Relaxed surfaces of Ca4Ta2O9 (P-3c1)

Miller indices refer to the conventional cell with roughly a = 5.6 Å, c = 14.7 Å. A slab's termination, or an adsorbate's site, needn't be the most stable one. Unless it was free, the lattice is the bulk crystal's, which may come from another functional.

A (0001) slab (16 Ca, 36 O and 8 Ta atoms), relaxed in r2SCAN with the first 32 atoms held:
60
Lattice="5.6216 0 0 -2.8108 4.8685 0 0 0 43.7718" pbc="T T F"
Ca 2.811 1.623 14.159
Ca 0 3.246 14.878
O 3.914 0.195 15.83
O 1.022 1.381 15.83
O 3.496 3.293 15.83
Ta 0 0 16.677
Ca 2.811 1.623 17.389
O 1.471 0 18.202
O -0.736 1.274 18.202
O 2.075 3.594 18.202
Ca 0 3.246 19.015
Ta 0 0 19.727
O 0.685 1.576 20.574
O -1.788 3.487 20.574
O 1.104 4.674 20.574
Ca 2.811 1.623 21.526
Ca 0 3.246 22.245
O 1.707 0.195 23.198
O 4.599 1.381 23.198
O 2.126 3.293 23.198
Ta 0 0 24.045
Ca 2.811 1.623 24.757
O 4.15 0 25.57
O 0.736 1.274 25.57
O -2.075 3.594 25.57
Ca 0 3.246 26.383
Ta 0 0 27.095
O -0.685 1.576 27.941
O 1.788 3.487 27.941
O -1.104 4.674 27.941
Ca 2.811 1.623 28.894
Ca 0 3.246 29.613
Ca 0 3.246 7.835
O 1.674 0.101 8.455
O 4.697 1.399 8.455
O 2.061 3.368 8.455
Ta 0 0 9.349
Ca 2.811 1.623 9.82
O 4.132 0.038 10.839
O 0.777 1.271 10.839
O 3.523 3.56 10.839
Ca 0 3.246 11.662
Ta 0 0 12.37
O -0.666 1.575 13.218
O 1.78 3.504 13.218
O -1.114 4.658 13.218
O 3.925 0.21 30.554
O 1.031 1.364 30.554
O 3.477 3.294 30.554
Ta 0 0 31.402
Ca 2.811 1.623 32.11
O -0.712 1.309 32.933
O 2.033 3.598 32.933
O -1.322 4.831 32.933
Ca 0 3.246 33.952
Ta 0 0 34.423
O 0.749 1.501 35.317
O -1.886 3.469 35.317
O 1.136 4.767 35.317
Ca 2.811 1.623 35.936
